Relaxed surfaces of CdIn3Sb3Te (R3m)

Miller indices refer to the conventional cell with roughly a = 9.2 Å, c = 11.2 Å. A slab's termination, or an adsorbate's site, needn't be the most stable one. Unless it was free, the lattice is the bulk crystal's, which may come from another functional.

A (11-20) slab (3 Cd, 9 In, 9 Sb and 3 Te atoms), relaxed in r2SCAN+rVV10 with the first 8 atoms held:
24
Lattice="6.5281 0 0 -0.044 9.2164 0 0 0 26.0366" pbc="T T F"
In 6.44 0.069 11.814
Sb 1.577 2.332 11.814
Cd 6.504 4.605 11.814
Te 1.628 6.953 11.814
In 3.302 2.276 14.029
Sb 4.894 4.591 14.081
In 3.28 6.884 14.223
Sb 4.872 9.199 14.171
Sb 1.866 6.887 6.821
Te 1.729 2.367 7.144
Cd 0.432 9.076 7.694
In 0.362 4.773 7.794
In 3.196 6.918 9.306
Sb 4.845 9.189 9.462
In 3.256 2.256 9.552
Sb 4.798 4.616 9.6
Te 1.568 2.285 16.37
Sb 1.509 6.973 16.398
In 6.405 4.673 16.483
Cd 6.267 9.17 16.633
In 3.764 2.264 18.214
In 3.663 6.904 18.179
Sb 5.088 4.602 18.998
Sb 4.961 9.186 19.142

A (11-20) slab (3 Cd, 9 In, 9 Sb and 3 Te atoms), relaxed in r2SCAN+rVV10:
24
Lattice="6.5281 0 0 -0.044 9.2164 0 0 0 28.1615" pbc="T T F"
Sb 5.204 8.998 6.548
In 3.406 7.677 7.888
Cd 6.117 0.183 9.143
Te 1.76 2.162 9.304
Sb 1.34 7.059 9.628
In 0.383 4.456 10.017
In 3.25 6.894 11.702
Sb 4.905 9.151 11.701
In 3.169 2.097 11.819
Sb 4.738 4.481 11.767
In 6.458 0.013 14.081
Sb 1.525 2.317 14.081
Cd 6.324 4.521 14.081
Te 1.575 6.841 14.081
In 3.169 2.097 16.342
Sb 4.738 4.481 16.395
In 3.25 6.894 16.459
Sb 4.905 9.151 16.461
In 0.383 4.456 18.145
Sb 1.34 7.059 18.534
Te 1.76 2.162 18.858
Cd 6.117 0.183 19.019
In 3.406 7.677 20.274
Sb 5.204 8.998 21.613

A (01-12) slab (3 Cd, 9 In, 9 Sb and 3 Te atoms), relaxed in r2SCAN+rVV10 with the first 8 atoms held:
24
Lattice="6.5281 0 0 0 9.2477 0 0 0 25.9583" pbc="T T F"
Cd 0.047 0 11.812
Sb 1.656 2.267 11.798
Sb 1.656 6.981 11.798
In 0.133 4.624 11.884
In 3.27 2.409 14.091
Sb 4.995 4.624 14.147
In 3.27 6.839 14.091
Te 4.922 0 14.16
Sb 1.848 2.307 6.937
Sb 1.848 6.94 6.937
Cd 0.569 4.624 7.742
In 0.518 0 7.797
In 3.197 2.242 9.377
In 3.197 7.006 9.377
Sb 4.901 0 9.615
Te 4.892 4.624 9.599
Sb 1.606 2.374 16.403
Sb 1.606 6.874 16.403
In 0.103 0 16.514
Cd 6.458 4.624 16.516
In 3.718 2.162 18.161
In 3.718 7.085 18.161
Te 4.935 4.624 18.959
Sb 5.269 0 19.053

A (10-11) slab (2 Cd, 6 In, 6 Sb and 2 Te atoms), relaxed in r2SCAN+rVV10 with the first 6 atoms held:
16
Lattice="6.5281 0 0 0.022 6.5281 0 0 0 27.3504" pbc="T T F"
Sb 1.634 1.572 12.108
Sb 4.973 4.899 12.108
In 3.248 3.291 13.632
Cd 0.047 6.503 13.718
Sb 1.656 4.888 15.309
Te 4.9 1.633 15.381
Sb 1.917 4.627 8.598
Cd 0.039 6.511 8.554
Te 4.675 1.859 8.91
In 0.156 3.351 10.463
In 3.199 6.383 10.463
In 0.121 3.27 17.033
In 3.279 6.419 17.033
Sb 1.403 1.32 18.76
In 3.333 3.206 18.814
Sb 5.225 5.13 18.76

A (02-21) slab (3 Cd, 9 In, 9 Sb and 3 Te atoms), relaxed in r2SCAN+rVV10 with the first 12 atoms held:
24
Lattice="9.2166 0 0 -4.5771 7.9997 0 0 0 25.6997" pbc="T T F"
In 2.348 1.423 10.963
Cd 0.035 5.325 11.013
In 4.57 5.255 10.963
In 6.956 1.311 11.121
Sb 0.04 2.701 11.932
Sb 2.315 6.623 11.932
Sb 4.649 2.649 12.006
Te -2.306 6.682 11.974
In -0.038 2.583 14.736
In 2.379 6.75 14.736
Cd 4.643 2.652 14.786
In -2.229 6.638 14.895
Sb 2.271 1.389 8.138
In 2.355 4.306 8.12
Sb -0.317 5.072 8.126
In 0.038 7.799 8.142
Sb 5.03 5.061 8.176
Cd 4.56 7.77 8.168
Te 6.888 1.462 8.251
Te 2.253 4.038 15.82
Sb -2.236 3.967 15.884
Sb 0.086 7.969 15.889
Sb -4.531 7.971 15.976
In -0.064 5.381 17.131

A (11-20) slab (6 Cd, 18 In, 18 Sb and 6 Te atoms), relaxed in r2SCAN+rVV10:
48
Lattice="9.2166 0 0 0.0624 13.0561 0 0 0 28.4454" pbc="T T F"
Sb 4.596 1.568 6.914
Sb 9.184 1.386 7.025
In 2.264 2.713 7.83
In 6.902 2.695 7.867
Sb 2.353 11.266 9.168
Cd 4.533 13.012 9.322
Te 6.974 11.451 9.436
In 0.18 12.994 9.526
Sb 2.368 4.934 9.573
Te 6.978 4.963 9.7
Cd 4.591 6.408 10.238
In 0.15 6.426 10.283
In 2.371 10.073 11.638
Sb 4.602 1.598 11.692
Sb 0.028 1.653 11.836
In 2.34 3.252 11.932
In 6.917 10.075 11.861
Sb 4.636 8.426 12.037
In 6.894 3.173 12.122
Sb 0.042 8.483 12.089
In 4.701 0.215 14.135
Cd 9.213 0.163 14.18
Te 2.38 5.017 14.234
Sb 6.984 5.053 14.207
Te 2.411 11.545 14.212
Sb 7.015 11.581 14.238
In 4.732 6.743 14.31
Cd 9.244 6.692 14.265
In 6.925 9.701 16.323
Sb 4.605 1.898 16.408
Sb 0.011 1.955 16.357
In 2.371 9.78 16.514
In 6.886 3.547 16.585
Sb 0.059 8.181 16.61
In 2.339 3.545 16.807
Sb 4.633 8.126 16.753
Cd 4.622 12.936 18.207
In 0.181 12.954 18.162
Te 7.01 11.491 18.745
In 0.149 6.466 18.919
Sb 2.399 11.462 18.873
Te 6.943 4.923 19.009
Cd 4.502 6.484 19.124
Sb 2.321 4.738 19.278
In 2.295 9.241 20.616
In 6.933 9.223 20.578
Sb 9.215 7.914 21.42
Sb 4.627 8.096 21.532
